Relaxed surfaces of MnCoHf2 (P4/mmm)

Miller indices refer to the conventional cell with roughly a = 3.2 Å, c = 6.4 Å. A slab's termination, or an adsorbate's site, needn't be the most stable one. Unless it was free, the lattice is the bulk crystal's, which may come from another functional.

A (102) slab (5 Co, 10 Hf and 5 Mn atoms, net moment 5.8 μB), relaxed in r2SCAN:
20
Lattice="3.1523 0 0 0 8.9015 0 0 0 23.9436" pbc="T T F"
Mn 0 6.656 7.346
Hf 1.576 0.2 7.44
Hf 1.576 4.213 7.505
Co 0 2.179 7.825
Mn 0 4.477 9.681
Hf 1.576 6.643 9.698
Co 0 8.882 9.662
Hf 1.576 2.221 9.856
Hf 1.576 4.443 11.946
Mn 0 2.204 11.972
Co 0 6.654 11.972
Hf 1.576 8.865 11.998
Hf 1.576 2.186 14.087
Hf 1.576 6.666 14.246
Co 0 4.427 14.281
Mn 0 8.831 14.263
Co 0 2.228 16.119
Hf 1.576 0.194 16.439
Hf 1.576 4.207 16.503
Mn 0 6.652 16.597

A (110) slab (5 Co, 10 Hf and 5 Mn atoms, net moment 6.3 μB), relaxed in r2SCAN:
20
Lattice="4.458 0 0 0 6.284 0 0 0 23.916" pbc="T T F"
Hf 0 1.661 7.303
Hf 0 4.623 7.303
Mn 2.229 0 7.609
Co 2.229 3.142 7.658
Mn 0 0 9.448
Co 0 3.142 9.621
Hf 2.229 1.604 9.729
Hf 2.229 4.68 9.729
Mn 2.229 0 11.958
Hf 0 1.55 11.958
Co 2.229 3.142 11.958
Hf 0 4.734 11.958
Hf 2.229 1.604 14.187
Hf 2.229 4.68 14.187
Co 0 3.142 14.295
Mn 0 0 14.468
Mn 2.229 0 16.307
Co 2.229 3.142 16.258
Hf 0 1.661 16.613
Hf 0 4.623 16.613

A (001) slab (2 Co, 4 Hf and 2 Mn atoms, net moment 0.2 μB), relaxed in r2SCAN with the first 4 atoms held:
8
Lattice="3.1523 0 0 0 3.1523 0 0 0 25.9673" pbc="T T F"
Hf 1.576 1.576 10.583
Co 0 0 12.183
Hf 1.576 1.576 13.784
Mn 0 0 15.325
Hf 1.576 1.576 7.557
Mn 0 0 8.964
Hf 1.576 1.576 17.108
Co 0 0 18.394

A (101) slab (4 Co, 8 Hf and 4 Mn atoms, net moment 2.9 μB), relaxed in r2SCAN with the first 6 atoms held:
16
Lattice="3.1523 0 0 0 7.0303 0 0 0 25.5529" pbc="T T F"
Hf 1.576 3.533 11.035
Co 0 1.395 11.726
Hf 1.576 6.288 12.418
Mn 0 4.203 13.135
Hf 1.576 2.119 13.853
Co 0 7.012 14.544
Mn 0 0.204 7.3
Hf 1.576 4.86 8.253
Co 0 2.888 9.045
Hf 1.576 0.708 9.605
Mn 0 5.648 10.256
Hf 1.576 4.871 15.169
Mn 0 2.747 16.024
Hf 1.576 0.633 16.718
Co 0 5.504 17.12
Hf 1.576 3.633 17.899

A (103) slab (12 Co, 24 Hf and 12 Mn atoms, net moment 11.2 μB), relaxed in r2SCAN:
48
Lattice="3.1523 0 0 0 22.7087 0 0 0 25.4677" pbc="T T F"
Hf 1.576 3.668 7.643
Co 0 1.686 7.671
Hf 1.576 15.124 8.016
Mn 0 17.468 8.136
Mn 0 5.969 8.375
Hf 1.576 19.854 8.736
Hf 1.576 8.413 8.81
Co 0 10.276 9.541
Co 0 21.729 9.462
Hf 1.576 1.144 9.628
Hf 1.576 12.433 9.596
Mn 0 3.539 9.941
Mn 0 14.811 9.956
Hf 1.576 17.019 10.453
Hf 1.576 5.739 10.633
Co 0 19.217 10.889
Co 0 7.849 11.033
Hf 1.576 9.983 11.535
Hf 1.576 21.378 11.497
Mn 0 12.218 11.737
Mn 0 0.918 11.833
Hf 1.576 14.343 12.12
Hf 1.576 3.006 12.311
Co 0 16.565 12.655
Co 0 5.223 12.813
Hf 1.576 18.782 13.157
Hf 1.576 7.445 13.348
Mn 0 20.87 13.634
Mn 0 9.57 13.73
Hf 1.576 11.805 13.932
Hf 1.576 0.41 13.971
Co 0 13.939 14.434
Co 0 2.571 14.579
Hf 1.576 16.048 14.834
Hf 1.576 4.768 15.015
Mn 0 6.977 15.511
Mn 0 18.249 15.526
Hf 1.576 20.644 15.839
Hf 1.576 9.355 15.872
Co 0 11.512 15.927
Co 0 0.059 16.006
Hf 1.576 1.934 16.732
Hf 1.576 13.375 16.657
Mn 0 15.819 17.093
Mn 0 4.32 17.332
Hf 1.576 6.664 17.451
Hf 1.576 18.12 17.824
Co 0 20.102 17.797
